Relaxed structures from a DFT study of the ligand transfer F* + Hacac → acac* + HF, which hands acac to a top Y atom (originally bonded to 8 F) on YF3(010)

They can include metastable forms and reference structures, such as a clean host or a free molecule. Learned potentials proposed many of the starting structures, and made any amorphous part.

A slab (C5F108H8O2Y36), relaxed in r2SCAN+rVV10 with the first 36 atoms held:
159
Lattice="13.0249 0 0 4.3416 12.7437 0 0 0 27.5" pbc="T T F"
F 1.567 1.014 6
F 5.909 1.014 6
F 10.25 1.014 6
F 4.946 4.2 6
F 9.287 4.2 6
F 13.629 4.2 6
F 5.909 7.386 6
F 10.25 7.386 6
F 14.592 7.386 6
F 4.946 10.572 6
F 9.287 10.572 6
F 13.629 10.572 6
F 3.89 0.137 7.216
F 8.231 0.137 7.216
F 12.573 0.137 7.216
F 2.623 3.323 7.216
F 6.965 3.323 7.216
F 11.306 3.323 7.216
F 3.889 6.509 7.216
F 8.231 6.509 7.216
F 12.573 6.509 7.216
F 6.965 9.695 7.216
F 11.306 9.695 7.216
F 15.648 9.695 7.216
Y 4.694 2.387 7.258
Y 9.035 2.386 7.258
Y 13.377 2.387 7.258
Y 6.161 5.572 7.258
Y 10.502 5.572 7.258
Y 14.844 5.572 7.258
Y 4.694 8.758 7.258
Y 9.035 8.758 7.258
Y 13.377 8.758 7.258
Y 6.161 11.944 7.258
Y 10.502 11.944 7.258
Y 14.844 11.944 7.258
F 1.618 1.058 8.57
F 5.963 1.057 8.57
F 10.303 1.057 8.571
F 4.895 4.244 8.57
F 9.238 4.243 8.574
F 13.574 4.245 8.574
F 5.958 7.426 8.571
F 10.301 7.427 8.58
F 14.643 7.431 8.571
F 4.894 10.616 8.57
F 9.233 10.617 8.568
F 13.578 10.61 8.576
F 3.818 2.142 9.383
F 8.165 2.144 9.391
F 12.504 2.143 9.394
F 2.696 5.331 9.385
F 7.038 5.324 9.393
F 11.372 5.331 9.405
F 3.821 8.515 9.388
F 8.154 8.515 9.38
F 12.503 8.507 9.407
F 7.03 11.702 9.386
F 11.377 11.692 9.391
F 15.72 11.701 9.388
Y 2.46 0.836 10.68
Y 6.807 0.827 10.676
Y 11.143 0.833 10.682
F 1.792 3.046 10.688
F 6.138 3.043 10.685
F 10.479 3.044 10.685
Y 4.054 4.017 10.675
Y 8.405 4.021 10.697
Y 12.725 4.025 10.691
F 4.721 6.232 10.687
F 9.058 6.235 10.693
F 13.403 6.232 10.695
Y 2.457 7.212 10.681
Y 6.803 7.2 10.676
Y 11.142 7.196 10.723
F 6.137 9.421 10.684
F 10.471 9.412 10.695
F 14.825 9.424 10.688
Y 4.052 10.394 10.68
Y 8.389 10.395 10.667
Y 12.736 10.378 10.699
F 4.716 12.608 10.685
F 9.059 12.603 10.673
F 13.405 12.598 10.686
F 3.829 2.134 11.964
F 8.165 2.133 11.97
F 12.497 2.145 11.986
F 2.684 5.325 11.956
F 7.039 5.324 11.981
F 11.381 5.318 12.011
F 3.835 8.514 11.971
F 8.173 8.512 11.952
F 12.497 8.516 12.005
F 7.027 11.702 11.973
F 11.381 11.694 11.976
F 15.713 11.699 11.974
F 5.963 1.042 12.789
F 1.617 1.058 12.798
F 10.308 1.057 12.801
F 4.885 4.247 12.787
F 9.254 4.23 12.823
F 13.576 4.238 12.806
F 5.99 7.439 12.798
F 14.663 7.452 12.795
F 4.88 10.627 12.799
F 9.223 10.633 12.777
F 13.578 10.603 12.827
F 10.305 7.406 12.851
Y 4.705 2.383 14.093
Y 9.01 2.367 14.101
Y 13.382 2.389 14.102
F 2.645 3.309 14.115
F 6.926 3.292 14.11
Y 6.164 5.567 14.104
Y 14.879 5.569 14.068
F 3.933 6.483 14.098
F 12.619 6.539 14.125
Y 4.692 8.755 14.096
Y 8.993 8.778 14.063
F 6.936 9.701 14.126
Y 6.154 11.95 14.106
Y 10.501 11.936 14.103
Y 14.85 11.944 14.106
F 3.877 0.149 14.151
F 8.23 0.121 14.154
F 12.576 0.14 14.157
F 11.313 3.309 14.219
Y 10.507 5.548 14.237
F 8.222 6.495 14.179
Y 13.377 8.753 14.173
F 11.31 9.73 14.158
F 15.661 9.7 14.169
F 14.747 7.367 15.34
F 9.249 10.582 15.348
F 1.556 1.02 15.384
F 5.91 1.004 15.371
F 10.239 1.005 15.384
F 9.162 4.135 15.372
F 4.949 4.196 15.372
F 13.728 4.182 15.385
F 5.89 7.388 15.376
F 10.135 7.516 15.405
F 4.949 10.57 15.378
F 13.684 10.593 15.417
H 11.62 7.499 16.274
O 11.418 5.565 16.368
O 12.369 8.093 16.532
H 11.518 3.253 17.286
C 12.137 5.289 17.346
H 14.726 8.892 17.322
C 13.096 7.567 17.524
C 12.136 3.901 17.904
H 13.156 3.517 17.956
C 12.964 6.282 17.965
C 14.051 8.539 18.104
H 13.507 9.414 18.468
H 13.581 5.981 18.801
H 11.74 3.916 18.923
H 14.628 8.096 18.911

A slab (C5F108H8O2Y36), relaxed in r2SCAN+rVV10 with the first 36 atoms held:
159
Lattice="13.0249 0 0 4.3416 12.7437 0 0 0 27.5" pbc="T T F"
F 1.567 1.014 6
F 5.909 1.014 6
F 10.25 1.014 6
F 4.946 4.2 6
F 9.287 4.2 6
F 13.629 4.2 6
F 5.909 7.386 6
F 10.25 7.386 6
F 14.592 7.386 6
F 4.946 10.572 6
F 9.287 10.572 6
F 13.629 10.572 6
F 3.89 0.137 7.216
F 8.231 0.137 7.216
F 12.573 0.137 7.216
F 2.623 3.323 7.216
F 6.965 3.323 7.216
F 11.306 3.323 7.216
F 3.889 6.509 7.216
F 8.231 6.509 7.216
F 12.573 6.509 7.216
F 6.965 9.695 7.216
F 11.306 9.695 7.216
F 15.648 9.695 7.216
Y 4.694 2.387 7.258
Y 9.035 2.386 7.258
Y 13.377 2.387 7.258
Y 6.161 5.572 7.258
Y 10.502 5.572 7.258
Y 14.844 5.572 7.258
Y 4.694 8.758 7.258
Y 9.035 8.758 7.258
Y 13.377 8.758 7.258
Y 6.161 11.944 7.258
Y 10.502 11.944 7.258
Y 14.844 11.944 7.258
F 1.618 1.058 8.572
F 5.961 1.058 8.569
F 10.305 1.058 8.572
F 4.896 4.242 8.57
F 9.237 4.245 8.573
F 13.577 4.243 8.578
F 5.96 7.428 8.571
F 10.3 7.424 8.578
F 14.646 7.432 8.568
F 4.894 10.616 8.571
F 9.233 10.616 8.57
F 13.578 10.612 8.571
F 3.817 2.141 9.386
F 8.162 2.146 9.386
F 12.507 2.143 9.402
F 2.699 5.331 9.382
F 7.035 5.326 9.393
F 11.375 5.325 9.407
F 3.824 8.517 9.387
F 8.156 8.516 9.385
F 12.502 8.505 9.396
F 7.029 11.703 9.392
F 11.376 11.694 9.382
F 15.72 11.701 9.392
Y 2.454 0.839 10.689
Y 6.804 0.827 10.672
Y 11.149 0.835 10.688
F 6.136 3.046 10.689
F 10.48 3.043 10.691
F 1.797 3.05 10.694
Y 4.054 4.018 10.676
Y 8.405 4.024 10.692
Y 12.729 4.018 10.711
F 4.72 6.236 10.683
F 9.056 6.237 10.688
F 13.409 6.231 10.696
Y 2.465 7.211 10.67
Y 6.804 7.203 10.68
Y 11.14 7.189 10.713
F 6.138 9.422 10.689
F 10.472 9.409 10.688
F 14.824 9.421 10.682
Y 4.053 10.394 10.683
Y 8.391 10.391 10.676
Y 12.731 10.383 10.679
F 4.72 12.607 10.689
F 9.059 12.601 10.676
F 13.403 12.597 10.68
F 3.832 2.135 11.965
F 8.167 2.131 11.955
F 12.501 2.138 12.004
F 2.685 5.332 11.954
F 7.036 5.329 11.981
F 11.386 5.325 12.013
F 3.833 8.516 11.974
F 8.17 8.507 11.967
F 12.502 8.514 11.981
F 7.032 11.706 11.977
F 11.369 11.686 11.962
F 15.725 11.7 11.983
F 5.964 1.042 12.783
F 10.301 1.043 12.796
F 1.61 1.06 12.824
F 9.24 4.245 12.809
F 13.577 4.23 12.831
F 4.872 4.268 12.791
F 5.977 7.432 12.802
F 10.308 7.411 12.84
F 14.662 7.452 12.788
F 4.891 10.625 12.803
F 9.224 10.617 12.79
F 13.583 10.61 12.795
F 3.895 0.134 14.147
F 8.213 0.104 14.12
Y 4.707 2.387 14.088
Y 8.992 2.363 14.075
F 2.658 3.295 14.119
F 6.91 3.289 14.081
Y 6.173 5.568 14.107
Y 14.885 5.586 14.066
F 3.911 6.519 14.14
Y 4.705 8.763 14.105
Y 9.026 8.759 14.094
Y 13.376 8.757 14.098
F 6.957 9.696 14.14
F 11.312 9.711 14.15
Y 6.168 11.944 14.106
Y 10.494 11.936 14.097
Y 14.842 11.941 14.11
F 12.573 0.139 14.196
Y 13.372 2.384 14.173
F 11.283 3.305 14.161
Y 10.501 5.563 14.242
F 8.23 6.511 14.19
F 12.584 6.546 14.162
F 15.66 9.697 14.16
F 9.115 4.131 15.341
F 1.606 0.999 15.408
F 5.914 1.008 15.365
F 10.174 0.988 15.368
F 4.959 4.202 15.373
F 13.809 4.24 15.377
F 5.906 7.387 15.377
F 14.611 7.388 15.377
F 10.208 7.469 15.415
F 4.963 10.572 15.385
F 9.277 10.571 15.368
F 13.639 10.557 15.382
H 11.653 3.385 16.29
O 11.389 4.966 16.367
O 12.174 2.579 16.604
H 13.097 7.076 17.258
C 12.046 5.271 17.399
H 11.349 7.282 17.435
H 1.3 1.533 17.674
C 12.786 2.967 17.719
C 12.204 6.703 17.776
C 12.69 4.259 18.166
C 13.572 1.901 18.375
H 12.92 1.055 18.605
H 12.367 6.826 18.845
H 13.21 4.535 19.072
H 1.025 2.258 19.284

A slab (C5F108H8O2Y36), relaxed in r2SCAN+rVV10 with the first 36 atoms held:
159
Lattice="13.0249 0 0 4.3416 12.7437 0 0 0 27.5" pbc="T T F"
F 1.567 1.014 6
F 5.909 1.014 6
F 10.25 1.014 6
F 4.946 4.2 6
F 9.287 4.2 6
F 13.629 4.2 6
F 5.909 7.386 6
F 10.25 7.386 6
F 14.592 7.386 6
F 4.946 10.572 6
F 9.287 10.572 6
F 13.629 10.572 6
F 3.89 0.137 7.216
F 8.231 0.137 7.216
F 12.573 0.137 7.216
F 2.623 3.323 7.216
F 6.965 3.323 7.216
F 11.306 3.323 7.216
F 3.889 6.509 7.216
F 8.231 6.509 7.216
F 12.573 6.509 7.216
F 6.965 9.695 7.216
F 11.306 9.695 7.216
F 15.648 9.695 7.216
Y 4.694 2.387 7.258
Y 9.035 2.386 7.258
Y 13.377 2.387 7.258
Y 6.161 5.572 7.258
Y 10.502 5.572 7.258
Y 14.844 5.572 7.258
Y 4.694 8.758 7.258
Y 9.035 8.758 7.258
Y 13.377 8.758 7.258
Y 6.161 11.944 7.258
Y 10.502 11.944 7.258
Y 14.844 11.944 7.258
F 1.617 1.058 8.573
F 5.961 1.058 8.569
F 10.305 1.058 8.572
F 4.896 4.242 8.57
F 9.237 4.245 8.573
F 13.577 4.243 8.578
F 5.96 7.428 8.571
F 10.3 7.424 8.578
F 14.646 7.432 8.569
F 4.894 10.616 8.571
F 9.233 10.616 8.57
F 13.578 10.612 8.571
F 3.817 2.141 9.386
F 8.162 2.146 9.386
F 12.507 2.143 9.402
F 2.699 5.331 9.382
F 7.035 5.326 9.393
F 11.375 5.325 9.407
F 3.824 8.517 9.387
F 8.156 8.516 9.385
F 12.502 8.505 9.396
F 7.029 11.703 9.392
F 11.376 11.694 9.382
F 15.72 11.701 9.392
Y 2.455 0.839 10.689
Y 6.804 0.827 10.672
Y 11.15 0.834 10.688
F 6.136 3.046 10.689
F 10.48 3.044 10.691
F 1.797 3.05 10.694
Y 4.054 4.017 10.676
Y 8.405 4.024 10.692
Y 12.729 4.018 10.711
F 4.719 6.236 10.683
F 9.056 6.237 10.688
F 13.409 6.231 10.696
Y 2.465 7.211 10.67
Y 6.805 7.203 10.68
Y 11.14 7.189 10.713
F 6.138 9.422 10.689
F 10.472 9.409 10.689
F 14.823 9.421 10.683
Y 4.053 10.394 10.683
Y 8.391 10.391 10.676
Y 12.731 10.383 10.679
F 4.719 12.607 10.69
F 9.058 12.602 10.676
F 13.403 12.597 10.68
F 3.831 2.135 11.965
F 8.167 2.13 11.955
F 12.501 2.138 12.004
F 2.684 5.332 11.955
F 7.036 5.329 11.981
F 11.387 5.325 12.014
F 3.832 8.516 11.974
F 8.17 8.508 11.967
F 12.502 8.513 11.981
F 7.031 11.706 11.977
F 11.369 11.686 11.962
F 15.725 11.699 11.983
F 5.964 1.042 12.782
F 10.301 1.043 12.796
F 1.61 1.06 12.824
F 9.24 4.245 12.809
F 13.577 4.23 12.832
F 4.872 4.268 12.791
F 5.978 7.432 12.801
F 10.308 7.411 12.841
F 14.662 7.451 12.788
F 4.89 10.624 12.803
F 9.223 10.618 12.79
F 13.583 10.61 12.795
F 3.895 0.134 14.147
F 8.213 0.104 14.12
Y 4.707 2.387 14.087
Y 8.992 2.363 14.075
F 2.657 3.295 14.122
F 6.91 3.289 14.079
Y 6.175 5.568 14.107
Y 14.885 5.586 14.066
F 3.91 6.519 14.139
Y 4.705 8.763 14.104
Y 9.026 8.76 14.094
Y 13.376 8.757 14.098
F 6.957 9.696 14.14
F 11.311 9.711 14.149
Y 6.168 11.944 14.105
Y 10.493 11.937 14.097
Y 14.841 11.941 14.109
F 12.573 0.139 14.195
Y 13.372 2.384 14.174
F 11.282 3.304 14.163
Y 10.5 5.563 14.242
F 8.231 6.511 14.19
F 12.583 6.547 14.163
F 15.66 9.697 14.159
F 9.114 4.131 15.341
F 1.604 0.998 15.408
F 5.914 1.009 15.365
F 10.174 0.988 15.368
F 4.96 4.203 15.372
F 13.807 4.241 15.378
F 5.906 7.387 15.377
F 14.612 7.388 15.377
F 10.209 7.469 15.415
F 4.963 10.571 15.385
F 9.277 10.572 15.368
F 13.639 10.557 15.382
H 11.652 3.38 16.291
O 11.386 4.964 16.37
O 12.175 2.576 16.606
H 13.11 7.066 17.266
C 12.045 5.27 17.4
H 11.361 7.285 17.421
H 1.308 1.54 17.691
C 12.784 2.965 17.722
C 12.209 6.702 17.774
C 12.688 4.257 18.169
C 13.568 1.901 18.384
H 12.918 1.052 18.605
H 12.359 6.826 18.845
H 13.205 4.533 19.076
H 1.009 2.26 19.298

A slab (C5F107H7O2Y36), relaxed in r2SCAN+rVV10 with the first 36 atoms held:
157
Lattice="13.0249 0 0 4.3416 12.7437 0 0 0 27.5" pbc="T T F"
F 1.567 1.014 6
F 5.909 1.014 6
F 10.25 1.014 6
F 4.946 4.2 6
F 9.287 4.2 6
F 13.629 4.2 6
F 5.909 7.386 6
F 10.25 7.386 6
F 14.592 7.386 6
F 4.946 10.572 6
F 9.287 10.572 6
F 13.629 10.572 6
F 3.89 0.137 7.216
F 8.231 0.137 7.216
F 12.573 0.137 7.216
F 2.623 3.323 7.216
F 6.965 3.323 7.216
F 11.306 3.323 7.216
F 3.889 6.509 7.216
F 8.231 6.509 7.216
F 12.573 6.509 7.216
F 6.965 9.695 7.216
F 11.306 9.695 7.216
F 15.648 9.695 7.216
Y 4.694 2.387 7.258
Y 9.035 2.386 7.258
Y 13.377 2.387 7.258
Y 6.161 5.572 7.258
Y 10.502 5.572 7.258
Y 14.844 5.572 7.258
Y 4.694 8.758 7.258
Y 9.035 8.758 7.258
Y 13.377 8.758 7.258
Y 6.161 11.944 7.258
Y 10.502 11.944 7.258
Y 14.844 11.944 7.258
F 1.619 1.058 8.57
F 5.963 1.057 8.569
F 10.305 1.057 8.57
F 4.897 4.244 8.572
F 9.239 4.245 8.575
F 13.574 4.246 8.574
F 5.958 7.426 8.571
F 10.297 7.425 8.583
F 14.644 7.431 8.571
F 4.895 10.614 8.571
F 9.234 10.615 8.569
F 13.578 10.61 8.571
F 3.817 2.143 9.383
F 8.164 2.145 9.388
F 12.507 2.144 9.394
F 2.694 5.328 9.387
F 7.044 5.328 9.393
F 11.373 5.335 9.406
F 3.822 8.515 9.388
F 8.152 8.514 9.382
F 12.496 8.505 9.4
F 7.029 11.701 9.386
F 11.374 11.692 9.384
F 15.719 11.698 9.388
Y 2.46 0.837 10.682
Y 6.807 0.829 10.673
Y 11.148 0.832 10.683
F 6.138 3.044 10.685
F 10.482 3.044 10.684
F 1.794 3.05 10.694
Y 4.05 4.017 10.682
Y 8.407 4.019 10.699
Y 12.727 4.026 10.697
F 4.719 6.233 10.684
F 9.061 6.242 10.71
F 13.404 6.236 10.695
Y 2.462 7.204 10.679
Y 6.801 7.199 10.679
Y 11.136 7.195 10.727
F 6.141 9.419 10.69
F 10.467 9.406 10.697
F 14.822 9.417 10.685
Y 4.051 10.391 10.682
Y 8.387 10.393 10.669
Y 12.735 10.383 10.68
F 4.717 12.605 10.684
F 9.059 12.599 10.671
F 13.403 12.597 10.675
F 3.836 2.131 11.959
F 8.169 2.126 11.962
F 12.503 2.145 11.983
F 2.684 5.33 11.971
F 7.035 5.324 11.977
F 11.379 5.33 12.004
F 3.833 8.512 11.972
F 8.182 8.501 11.957
F 12.497 8.518 11.987
F 7.028 11.701 11.972
F 11.377 11.688 11.967
F 15.718 11.694 11.974
F 5.964 1.04 12.782
F 10.304 1.042 12.793
F 1.614 1.059 12.797
F 9.249 4.228 12.812
F 4.883 4.259 12.787
F 13.562 4.251 12.82
F 5.975 7.432 12.801
F 14.669 7.446 12.793
F 4.886 10.618 12.8
F 9.228 10.625 12.78
F 13.574 10.612 12.799
F 10.336 7.421 12.935
F 3.881 0.147 14.139
F 8.226 0.116 14.139
Y 4.705 2.385 14.09
Y 9.013 2.367 14.095
Y 13.379 2.392 14.118
F 2.66 3.309 14.09
F 6.917 3.282 14.087
Y 6.174 5.561 14.103
Y 14.86 5.575 14.104
F 3.908 6.508 14.149
F 12.598 6.564 14.135
Y 4.69 8.754 14.102
Y 8.989 8.779 14.073
Y 13.388 8.754 14.108
F 6.948 9.697 14.129
Y 10.505 11.943 14.092
Y 14.844 11.94 14.108
Y 6.153 11.954 14.103
F 12.575 0.13 14.162
F 11.284 3.27 14.176
F 8.215 6.517 14.153
F 11.295 9.682 14.192
F 15.657 9.7 14.153
Y 10.533 5.525 14.252
F 9.252 10.609 15.345
F 1.566 1.013 15.377
F 5.911 0.998 15.364
F 10.225 0.989 15.377
F 9.109 4.147 15.351
F 4.961 4.197 15.372
F 13.778 4.151 15.387
F 5.914 7.39 15.381
F 14.626 7.392 15.371
F 4.964 10.561 15.379
F 13.639 10.566 15.378
O 10.003 7.45 15.675
O 11.442 5.199 16.271
H 7.726 8.201 16.84
C 9.687 7.386 16.939
H 8.98 9.386 17.224
C 8.653 8.361 17.407
C 11.17 5.483 17.46
C 10.248 6.492 17.827
H 12.916 4.623 18.296
H 11.468 3.651 18.479
C 11.851 4.674 18.523
H 8.423 8.238 18.463
H 9.972 6.58 18.868
H 11.696 5.072 19.524
